Relaxed structures from a DFT study of an O vacancy near the interface of amorphous Al2O3 on ZnO(11-20)

They can include metastable forms and reference structures, such as a clean host or a free molecule. Learned potentials proposed many of the starting structures, and made any amorphous part.

A reaction's end (Al50HO138Zn64, charge +1), relaxed in r2SCAN:
253
Lattice="11.2082 0 0 0 10.4233 0 0 0 24.4161" pbc="T T T"
Zn 7.519 2.712 0.264
O 3.917 7.177 0.522
O 9.674 1.756 0.581
Zn 3.81 5.18 0.627
O 7.558 10.079 0.599
Zn 9.55 10.221 0.595
O 7.543 4.631 0.674
Zn 1.859 2.636 0.808
O 1.856 4.626 0.755
Zn 1.968 7.923 0.784
Zn 7.633 7.961 0.843
O 1.976 9.828 0.79
O 3.773 2.096 0.858
O 9.464 7.293 0.853
Zn 3.718 0.09 0.956
Zn 9.296 5.267 0.954
O 6.718 2.099 2.177
Zn 6.631 5.215 2.237
Zn 6.719 0.145 2.311
Zn 10.336 2.53 2.258
O 4.723 4.66 2.281
Zn 4.815 7.815 2.26
O 4.87 9.806 2.334
O 10.372 9.781 2.341
O 1.026 1.969 2.388
Zn 4.878 2.696 2.406
O 10.401 4.526 2.367
O 1.113 7.188 2.439
O 6.668 7.21 2.352
Zn 10.472 7.827 2.446
Zn 1.022 10.405 2.352
Zn 1.026 5.237 2.471
Zn 7.606 2.628 3.848
O 3.895 1.964 3.94
O 9.463 1.962 3.923
O 7.576 4.598 3.898
O 3.897 7.205 3.901
O 7.604 9.79 3.891
Zn 2.019 2.57 3.982
O 2.016 4.549 4
Zn 3.863 5.231 3.951
Zn 9.448 5.17 3.992
O 9.475 7.149 4.001
Zn 2.037 7.837 4.036
Zn 7.61 7.806 3.963
O 2.02 9.806 3.976
Zn 3.894 10.404 3.958
Zn 9.468 10.409 3.961
O 6.7 1.948 5.491
Zn 10.424 2.556 5.533
O 4.809 4.556 5.545
Zn 6.679 5.182 5.529
Zn 4.823 7.783 5.548
Zn 6.695 10.393 5.53
O 1.085 1.941 5.598
Zn 4.835 2.578 5.557
O 10.426 4.532 5.575
Zn 1.079 5.168 5.617
O 1.089 7.146 5.625
O 6.685 7.157 5.574
Zn 10.429 7.772 5.6
O 4.831 9.757 5.553
O 10.422 9.75 5.564
Zn 1.077 10.388 5.592
Zn 7.648 2.523 7.113
O 7.636 4.501 7.117
O 7.645 9.735 7.127
O 3.9 1.919 7.159
O 9.519 1.904 7.169
Zn 2.034 2.546 7.21
O 2.022 4.524 7.224
Zn 9.496 5.131 7.197
Zn 3.886 5.152 7.173
O 3.878 7.128 7.161
O 9.504 7.109 7.214
Zn 2.011 7.756 7.25
Zn 7.643 7.762 7.178
O 2.018 9.733 7.198
Zn 9.508 10.349 7.201
Zn 3.885 10.363 7.16
O 6.741 1.86 8.746
Zn 4.882 2.513 8.75
Zn 6.697 5.131 8.71
O 4.846 9.705 8.745
Zn 10.468 2.499 8.771
O 4.832 4.493 8.784
O 10.451 4.481 8.808
O 6.716 7.099 8.78
Zn 4.852 7.731 8.757
Zn 10.408 7.719 8.83
O 10.435 9.696 8.828
Zn 6.722 10.297 8.769
Zn 1.085 10.35 8.813
O 1.134 1.909 8.857
Zn 1.105 5.125 8.85
O 1.085 7.108 8.894
Zn 7.694 2.487 10.325
O 7.643 4.454 10.291
O 7.666 9.593 10.343
O 9.566 1.835 10.413
O 3.981 1.879 10.372
Zn 9.521 5.027 10.425
Zn 3.902 5.108 10.389
O 3.946 7.079 10.388
Zn 2.118 7.741 10.439
O 2.034 9.701 10.396
Zn 3.909 10.31 10.352
Zn 2.124 2.513 10.452
O 2.029 4.506 10.481
O 9.485 7.044 10.479
Zn 7.492 7.607 10.534
Zn 9.505 10.264 10.471
Zn 6.707 5.239 11.866
Zn 5.129 7.561 11.938
Zn 10.572 7.746 11.923
O 4.911 9.628 11.907
O 6.787 1.794 11.994
Zn 10.638 2.374 11.952
Zn 4.886 2.456 12.023
Zn 6.774 10.177 12.021
O 1.309 1.834 12.146
O 10.499 4.368 12.075
O 4.877 4.463 12.063
O 10.517 9.689 12.13
Zn 1.227 10.289 12.119
Zn 1.15 5.092 12.171
O 1.221 7.153 12.236
H 8.479 6.301 12.342
O 7.965 4.173 13.074
O 9.041 6.482 13.12
O 8.052 9.281 13.176
O 2.634 9.442 13.225
O 3.799 6.802 13.347
O 3.732 1.605 13.358
O 9.3 1.564 13.394
Al 7.725 2.471 13.359
O 2.436 4.241 13.439
Al 4.163 10.301 13.468
Al 4.027 5.047 13.557
Al 2.322 7.771 13.561
Al 9.657 4.747 13.664
Al 2.186 2.42 13.771
Al 9.624 10.043 13.8
Al 8.285 7.826 14.074
O 0.549 2.915 14.356
O 0.076 5.594 14.367
O 5.547 10.006 14.437
O 11.119 0.276 14.576
O 9.936 8.284 14.554
Al 10.391 1.95 14.838
O 6.772 2.024 14.77
O 4.935 4.304 14.879
O 9.478 3.69 15.111
O 1.361 8.126 15.094
Al 1.284 4.402 15.248
Al 11.104 7.138 15.194
Al 6.809 0.286 15.353
O 7.582 7.228 15.529
O 8.579 10.399 15.48
O 2.442 0.409 15.712
O 2.525 3.022 15.736
O 2.723 5.602 15.741
Al 1.021 9.882 15.688
Al 6.117 3.214 15.91
Al 3.761 4.205 16.262
O 4.965 7.731 16.336
O 6.879 4.807 16.413
O 10.182 1.807 16.61
Al 6.198 6.449 16.577
O 10.305 6.66 16.691
Al 10.06 3.56 16.785
Al 3.158 1.545 16.855
O 4.635 2.748 16.94
O 0.402 4.41 16.863
Al 8.723 7.358 16.905
Al 3.425 6.81 16.989
O 6.355 10.409 17.034
Al 9.471 0.153 17.064
O 11.128 9.724 17.168
O 7.222 2.553 17.299
O 4.608 5.46 17.476
Al 5.024 9.166 17.607
O 1.746 6.874 17.764
O 8.832 8.847 17.821
O 3.949 0.122 17.861
Al 7.468 4.176 17.932
Al 0.25 5.92 18.021
O 7.326 6.839 17.994
O 9.202 4.365 18.132
Al 6.99 1.125 18.273
O 2.142 1.641 18.419
O 3.896 7.949 18.436
O 8.68 0.738 18.62
O 2.797 4.2 18.837
Al 11.072 9.035 18.837
Al 4.527 4.504 19.027
Al 7.598 8.311 19.015
Al 1.339 3.077 19.121
O 10.674 7.295 19.142
Al 2.815 0.18 19.194
O 6.281 4.129 19.233
Al 2.381 7.713 19.191
O 6.125 9.242 19.187
O 1.613 9.285 19.301
O 10.88 2.4 19.402
O 0.394 4.755 19.411
Al 9.975 3.957 19.772
O 6.272 1.49 19.959
Al 9.684 1.266 20.09
O 10.381 9.951 20.195
O 8.626 2.792 20.28
O 2.185 6.668 20.505
Al 5.665 10.317 20.535
Al 6.961 3.124 20.586
O 8.157 7.798 20.573
Al 2.357 4.84 20.689
Al 9.79 6.974 20.677
O 3.87 10.342 20.68
O 4.215 4.763 20.768
O 1.817 3.069 20.871
O 9.457 5.244 20.913
O 6.861 4.409 21.818
O 11.03 7.638 21.783
O 6.619 9.675 21.873
O 1.356 0.201 22.046
O 10.111 1.184 21.967
Al 10.863 9.943 21.966
Al 5.274 5.109 22.126
Al 1.644 2.005 22.213
O 5.442 6.87 22.161
Al 1.592 7.104 22.172
Al 7.089 7.805 22.176
O 1.833 5.283 22.373
Al 3.1 10.136 22.376
Al 8.637 4.954 22.538
O 2.909 8.295 22.548
O 3.283 1.599 22.745
O 8.465 6.795 22.811
O 8.751 3.29 23.082
Al 10.1 2.282 23.366
Al 4.555 7.945 23.428
O 10.154 9.23 23.447
O 0.652 2.823 23.48
O 4.602 4.19 23.503
O 6.11 1.595 23.623
O 10.283 5.314 23.597
Al 10.22 7.369 23.575
O 4.496 9.83 23.588
Al 6.342 10.185 23.637
Al 4.542 2.415 23.689
Al 0.826 5.051 23.769
O 6.368 8.265 23.844
O 0.86 6.979 23.929

A reaction's end (Al50HO138Zn64, charge +1), relaxed in r2SCAN:
253
Lattice="11.2082 0 0 0 10.4233 0 0 0 24.4161" pbc="T T T"
Zn 7.528 2.709 0.271
O 3.923 7.176 0.524
O 9.67 1.756 0.585
Zn 3.817 5.178 0.632
O 7.56 10.075 0.604
Zn 9.552 10.22 0.594
O 7.547 4.623 0.693
Zn 1.86 2.636 0.805
O 1.861 4.628 0.756
Zn 1.976 7.926 0.781
Zn 7.638 7.958 0.844
O 1.98 9.831 0.788
O 3.776 2.096 0.86
O 9.469 7.292 0.852
Zn 3.723 0.089 0.955
Zn 9.3 5.266 0.953
O 6.72 2.103 2.189
Zn 6.722 0.15 2.314
Zn 10.338 2.537 2.259
O 4.726 4.665 2.291
Zn 6.636 5.218 2.252
Zn 4.819 7.82 2.263
O 4.872 9.811 2.338
O 10.376 9.787 2.341
Zn 1.026 10.412 2.349
O 1.029 1.977 2.391
Zn 4.879 2.701 2.409
O 10.406 4.533 2.371
O 1.121 7.194 2.437
O 6.673 7.214 2.356
Zn 10.479 7.833 2.441
Zn 1.032 5.242 2.474
O 3.899 1.977 3.949
O 9.466 1.977 3.927
Zn 7.608 2.64 3.859
O 7.579 4.611 3.919
O 3.903 7.217 3.907
O 7.607 9.805 3.898
Zn 9.472 0.001 3.959
Zn 2.021 2.582 3.984
O 2.021 4.561 4.005
Zn 3.869 5.243 3.96
Zn 9.453 5.183 3.993
O 9.48 7.163 3.996
Zn 2.042 7.849 4.032
Zn 7.617 7.82 3.962
O 2.023 9.818 3.975
Zn 3.898 10.417 3.961
O 6.704 1.974 5.509
Zn 10.423 2.578 5.537
Zn 6.698 10.418 5.534
O 1.086 1.96 5.601
Zn 4.837 2.597 5.565
O 4.816 4.576 5.559
O 10.427 4.555 5.583
Zn 1.083 5.184 5.623
Zn 6.686 5.204 5.553
O 1.096 7.162 5.623
O 6.69 7.179 5.573
Zn 4.829 7.804 5.552
Zn 10.437 7.792 5.59
O 4.835 9.779 5.56
O 10.424 9.771 5.564
Zn 1.079 10.406 5.59
Zn 7.643 2.567 7.133
O 7.637 9.772 7.142
O 3.906 1.946 7.174
O 9.509 1.933 7.169
Zn 2.036 2.566 7.212
O 2.04 4.544 7.226
O 7.623 4.544 7.162
Zn 3.905 5.174 7.188
Zn 9.489 5.166 7.2
O 9.506 7.143 7.202
O 3.895 7.15 7.172
Zn 2.029 7.777 7.24
Zn 7.645 7.797 7.169
O 2.027 9.754 7.192
Zn 3.892 10.39 7.168
Zn 9.504 10.38 7.197
O 6.744 1.939 8.787
Zn 4.87 2.543 8.775
Zn 10.455 2.515 8.777
O 4.832 4.527 8.828
O 10.458 4.496 8.792
Zn 1.103 5.14 8.839
Zn 6.705 5.168 8.784
O 6.706 7.142 8.772
Zn 4.844 7.771 8.777
Zn 10.45 7.764 8.798
O 4.851 9.743 8.76
O 10.438 9.739 8.82
Zn 1.092 10.374 8.803
Zn 6.716 10.38 8.771
O 1.125 1.931 8.852
O 1.11 7.121 8.879
O 7.668 9.677 10.34
O 3.951 1.882 10.378
O 9.545 1.869 10.418
Zn 7.69 2.593 10.374
O 7.676 4.57 10.376
Zn 9.584 5.077 10.422
Zn 3.82 5.162 10.361
O 3.944 7.11 10.414
O 9.507 7.085 10.398
Zn 7.594 7.723 10.416
O 2.019 9.712 10.39
Zn 3.895 10.302 10.375
Zn 2.092 2.515 10.464
O 1.989 4.513 10.495
Zn 2.087 7.753 10.46
Zn 9.527 10.298 10.481
O 4.904 9.622 11.931
O 6.749 1.81 11.997
Zn 4.841 2.363 12.048
Zn 10.611 2.375 11.974
Zn 7.335 5.72 12.025
Zn 5.152 7.526 11.974
Zn 10.437 7.66 12.014
Zn 6.765 10.179 12.031
O 1.281 1.813 12.146
O 10.481 4.353 12.08
H 5.553 4.703 12.104
O 10.469 9.651 12.138
Zn 1.161 10.264 12.104
O 4.629 4.412 12.163
Zn 1.112 5.1 12.193
O 1.17 7.158 12.226
O 7.917 4.16 13.117
O 8.999 6.439 13.055
O 8.007 9.265 13.203
O 2.59 9.451 13.206
O 3.699 1.577 13.387
O 9.261 1.553 13.392
Al 7.69 2.464 13.373
O 3.75 6.828 13.358
O 2.357 4.207 13.481
Al 2.266 7.789 13.541
Al 4.13 10.273 13.494
Al 9.608 4.794 13.647
Al 2.143 2.363 13.777
Al 3.851 5.117 13.806
Al 9.582 10.016 13.817
Al 8.282 7.739 13.999
O 0.529 2.858 14.383
O 0.092 5.584 14.357
O 5.494 9.985 14.486
O 11.079 0.263 14.575
O 9.904 8.273 14.559
Al 10.341 1.935 14.84
O 6.75 1.991 14.78
O 4.922 4.262 14.917
O 9.476 3.702 15.097
O 1.332 8.125 15.087
Al 1.261 4.359 15.22
Al 11.081 7.125 15.174
Al 6.794 0.252 15.359
O 7.581 7.216 15.502
O 8.569 10.404 15.495
O 2.813 5.588 15.638
O 2.413 0.416 15.682
Al 0.994 9.88 15.677
O 2.502 3.018 15.791
Al 6.11 3.187 15.922
Al 3.759 4.157 16.332
O 4.982 7.702 16.331
O 6.878 4.786 16.416
O 10.161 1.816 16.616
Al 6.233 6.439 16.552
O 10.303 6.658 16.685
Al 10.058 3.572 16.765
O 0.404 4.417 16.841
Al 3.144 1.516 16.855
Al 8.728 7.383 16.864
O 4.637 2.694 16.959
Al 3.46 6.794 16.971
O 6.359 10.386 17.05
Al 9.467 0.161 17.07
O 11.126 9.734 17.169
O 7.224 2.54 17.306
O 4.597 5.429 17.489
Al 5.031 9.144 17.608
O 1.775 6.819 17.724
O 3.929 0.08 17.837
O 8.85 8.845 17.825
Al 7.474 4.164 17.934
Al 0.253 5.907 18.002
O 7.341 6.842 17.971
O 9.209 4.356 18.131
Al 6.991 1.115 18.279
O 2.14 1.608 18.429
O 3.901 7.924 18.426
O 8.678 0.729 18.633
O 2.811 4.162 18.829
Al 11.067 9.03 18.83
Al 4.534 4.492 19.046
Al 7.608 8.299 19.008
Al 1.347 3.05 19.127
O 10.702 7.283 19.134
Al 2.816 0.145 19.188
O 6.288 4.121 19.239
Al 2.376 7.679 19.161
O 6.126 9.218 19.194
O 1.614 9.252 19.285
O 10.887 2.385 19.413
O 0.407 4.738 19.394
Al 9.985 3.945 19.766
O 6.274 1.478 19.964
Al 9.686 1.256 20.097
O 10.388 9.942 20.196
O 8.632 2.787 20.284
O 2.185 6.653 20.491
Al 5.671 10.301 20.535
Al 6.968 3.114 20.59
O 8.17 7.784 20.566
Al 2.352 4.828 20.689
Al 9.806 6.966 20.665
O 3.875 10.325 20.674
O 4.212 4.755 20.777
O 1.82 3.061 20.876
O 9.475 5.236 20.909
O 6.867 4.401 21.819
O 11.036 7.637 21.779
O 6.629 9.667 21.874
O 1.363 0.189 22.041
O 10.112 1.173 21.973
Al 10.869 9.932 21.965
Al 5.28 5.101 22.13
Al 1.651 1.993 22.215
O 5.45 6.862 22.161
Al 1.599 7.101 22.161
Al 7.098 7.797 22.174
O 1.833 5.281 22.371
Al 3.108 10.126 22.371
Al 8.65 4.95 22.531
O 2.919 8.285 22.542
O 3.293 1.589 22.742
O 8.471 6.787 22.811
O 8.761 3.29 23.085
Al 10.105 2.275 23.368
Al 4.564 7.938 23.427
O 10.157 9.225 23.448
O 0.659 2.802 23.485
O 4.608 4.185 23.508
O 6.117 1.589 23.628
O 10.291 5.313 23.599
Al 10.224 7.366 23.573
O 4.503 9.822 23.586
Al 6.349 10.178 23.639
Al 4.548 2.409 23.69
Al 0.835 5.066 23.775
O 6.377 8.258 23.843
O 0.867 6.983 23.925

A reaction's end (Al50HO138Zn64, charge +1), relaxed in r2SCAN:
253
Lattice="11.2082 0 0 0 10.4233 0 0 0 24.4161" pbc="T T T"
Zn 7.514 2.716 0.253
O 3.932 7.174 0.518
O 9.684 1.748 0.598
Zn 3.819 5.173 0.62
O 7.558 10.067 0.587
Zn 9.552 10.217 0.601
O 7.542 4.631 0.69
Zn 1.859 2.63 0.801
O 1.86 4.628 0.762
O 9.462 7.291 0.849
Zn 1.981 7.922 0.778
Zn 7.629 7.951 0.815
O 1.99 9.823 0.815
Zn 3.735 0.083 0.934
O 3.776 2.091 0.85
Zn 9.301 5.259 0.951
O 6.724 2.102 2.19
Zn 6.633 5.222 2.248
Zn 6.728 0.146 2.296
Zn 10.345 2.535 2.264
O 4.726 4.663 2.288
O 6.676 7.219 2.35
Zn 4.819 7.822 2.253
O 4.876 9.812 2.336
O 1.038 1.979 2.403
Zn 4.88 2.697 2.395
O 10.406 4.533 2.38
O 1.122 7.192 2.445
Zn 10.479 7.83 2.433
O 10.381 9.785 2.354
Zn 1.031 10.414 2.361
Zn 1.035 5.24 2.475
O 9.476 1.98 3.943
Zn 7.616 2.64 3.85
O 7.585 4.612 3.916
O 3.912 7.221 3.912
Zn 7.625 7.825 3.946
O 7.615 9.81 3.896
Zn 9.482 0.003 3.968
O 3.91 1.981 3.953
Zn 2.031 2.584 3.989
O 2.025 4.565 4.015
Zn 3.874 5.244 3.955
Zn 9.46 5.184 4
O 9.489 7.165 4.007
Zn 2.049 7.851 4.031
O 2.032 9.821 3.993
Zn 3.908 10.419 3.955
Zn 6.715 0.001 5.53
O 6.721 1.981 5.518
Zn 10.438 2.581 5.548
Zn 6.694 5.203 5.544
Zn 4.841 7.81 5.549
O 1.101 1.966 5.618
Zn 4.85 2.603 5.564
O 4.822 4.583 5.561
O 10.435 4.561 5.599
Zn 1.092 5.189 5.629
O 1.113 7.171 5.641
O 6.704 7.182 5.573
Zn 10.453 7.799 5.588
O 4.851 9.785 5.561
O 10.436 9.778 5.586
Zn 1.094 10.413 5.604
Zn 7.673 2.576 7.128
Zn 7.668 7.8 7.145
O 7.663 9.774 7.146
O 9.538 1.941 7.199
O 3.923 1.952 7.18
Zn 2.053 2.575 7.225
O 2.038 4.554 7.241
O 7.651 4.555 7.152
Zn 3.901 5.184 7.186
Zn 9.521 5.17 7.225
O 3.93 7.163 7.191
O 9.532 7.154 7.224
Zn 2.063 7.786 7.245
O 2.044 9.762 7.212
Zn 3.91 10.397 7.165
Zn 9.533 10.387 7.225
O 6.767 1.958 8.786
Zn 10.492 2.541 8.8
Zn 4.886 2.561 8.776
O 4.844 4.541 8.804
O 10.459 4.523 8.847
Zn 6.709 5.159 8.752
O 6.747 7.144 8.795
Zn 4.876 7.782 8.797
Zn 10.537 7.764 8.776
O 4.879 9.753 8.76
Zn 1.131 10.387 8.833
Zn 6.732 10.408 8.756
O 1.157 1.942 8.881
Zn 1.127 5.137 8.878
O 1.178 7.126 8.911
O 10.47 9.737 8.86
Zn 7.809 7.816 10.233
O 7.724 9.734 10.329
O 4 1.909 10.399
Zn 7.71 2.574 10.383
O 7.624 4.568 10.38
Zn 3.927 5.129 10.428
O 9.58 7.059 10.407
O 2.062 9.706 10.413
Zn 3.932 10.342 10.373
O 9.587 1.905 10.454
Zn 2.136 2.531 10.497
O 2.051 4.53 10.507
Zn 9.527 5.048 10.489
O 4.052 7.11 10.467
Zn 2.194 7.748 10.477
Zn 9.592 10.348 10.525
Zn 10.599 7.701 11.886
O 4.968 9.635 11.897
O 6.802 1.834 12.032
Zn 10.654 2.396 12.031
Zn 6.761 5.262 12.037
Zn 6.824 10.236 12.035
Zn 4.896 2.49 12.061
O 10.501 4.394 12.115
O 4.905 4.497 12.083
Zn 5.143 7.566 12.08
Zn 1.222 10.261 12.146
O 1.316 1.797 12.162
Zn 1.166 5.077 12.224
O 1.244 7.149 12.247
O 10.516 9.619 12.187
O 7.974 4.183 13.124
O 8.057 9.144 13.117
O 2.676 9.421 13.202
O 9.08 6.558 13.255
O 9.281 1.529 13.407
O 3.761 1.581 13.37
Al 7.746 2.478 13.421
O 2.452 4.164 13.414
O 3.782 6.769 13.39
Al 4.199 10.286 13.452
Al 4.005 5.009 13.581
Al 7.501 7.54 13.563
Al 2.34 7.767 13.578
Al 9.634 4.802 13.69
Al 2.203 2.365 13.813
H 9.554 7.216 13.903
Al 9.564 9.889 13.872
O 0.552 2.848 14.369
O 0.144 5.567 14.391
O 5.587 9.942 14.412
O 11.061 0.207 14.599
Al 10.373 1.91 14.838
O 6.791 2.002 14.819
O 9.986 8.198 14.79
O 4.905 4.233 14.866
O 9.485 3.68 15.095
O 1.441 8.139 15.128
Al 1.25 4.323 15.309
Al 0.083 7.046 15.33
O 7.465 7.311 15.338
Al 6.787 0.268 15.377
O 8.544 10.291 15.47
O 2.393 0.442 15.677
O 2.69 5.558 15.725
Al 0.995 9.879 15.715
O 2.511 2.997 15.766
Al 6.151 3.219 15.959
Al 3.764 4.169 16.266
O 6.865 4.85 16.264
O 4.941 7.722 16.32
Al 8.938 7.749 16.275
Al 6.236 6.496 16.467
O 10.097 1.772 16.593
O 10.28 6.644 16.7
Al 9.946 3.531 16.809
Al 3.156 1.521 16.862
O 4.642 2.699 16.937
O 0.334 4.345 16.891
Al 3.401 6.762 16.979
O 6.323 0.088 17.056
Al 9.419 0.135 17.083
O 11.077 9.693 17.192
O 7.28 2.743 17.355
O 4.55 5.402 17.456
Al 5.005 9.128 17.617
O 1.676 6.827 17.731
O 8.684 8.784 17.657
O 3.901 0.06 17.823
Al 7.424 4.568 17.928
Al 0.145 5.89 18.044
O 7.19 6.583 18.003
Al 7.014 1.262 18.237
O 9.191 4.429 18.165
O 2.137 1.612 18.426
O 3.843 7.898 18.404
O 8.66 0.715 18.618
O 2.767 4.173 18.85
Al 7.568 8.091 18.875
Al 11.085 9.023 18.874
Al 4.493 4.508 19.036
Al 1.312 3.055 19.111
O 6.12 9.109 19.129
Al 2.816 0.151 19.192
O 6.248 4.174 19.233
O 10.659 7.304 19.159
Al 2.33 7.665 19.157
O 1.611 9.259 19.303
O 10.848 2.385 19.359
O 0.38 4.743 19.442
Al 9.95 3.941 19.772
O 6.266 1.478 19.914
Al 9.669 1.255 20.089
O 10.369 9.947 20.201
O 8.621 2.767 20.309
Al 5.71 10.259 20.446
Al 6.949 3.135 20.53
O 2.161 6.65 20.495
O 8.127 7.737 20.497
O 3.903 10.309 20.646
Al 2.308 4.815 20.679
Al 9.766 6.962 20.684
O 4.174 4.744 20.78
O 1.772 3.041 20.872
O 9.453 5.226 20.922
O 6.857 4.384 21.812
O 11.022 7.637 21.785
O 6.63 9.658 21.831
O 1.374 0.171 22.031
O 10.135 1.183 21.974
Al 10.871 9.934 21.97
Al 5.266 5.088 22.108
O 5.443 6.849 22.144
Al 7.087 7.791 22.118
Al 1.642 1.977 22.213
Al 1.591 7.098 22.159
Al 3.129 10.118 22.339
O 1.816 5.275 22.373
Al 8.63 4.942 22.529
O 2.921 8.279 22.537
O 3.295 1.581 22.724
O 8.478 6.803 22.775
O 8.765 3.292 23.112
Al 10.111 2.273 23.378
Al 4.567 7.929 23.41
O 0.668 2.787 23.501
O 4.607 4.179 23.504
O 10.162 9.231 23.455
O 6.117 1.582 23.628
O 10.285 5.319 23.607
Al 10.222 7.369 23.568
O 4.508 9.816 23.572
Al 6.353 10.172 23.603
Al 4.546 2.402 23.674
Al 0.83 5.071 23.78
O 6.383 8.256 23.806
O 0.866 6.985 23.93
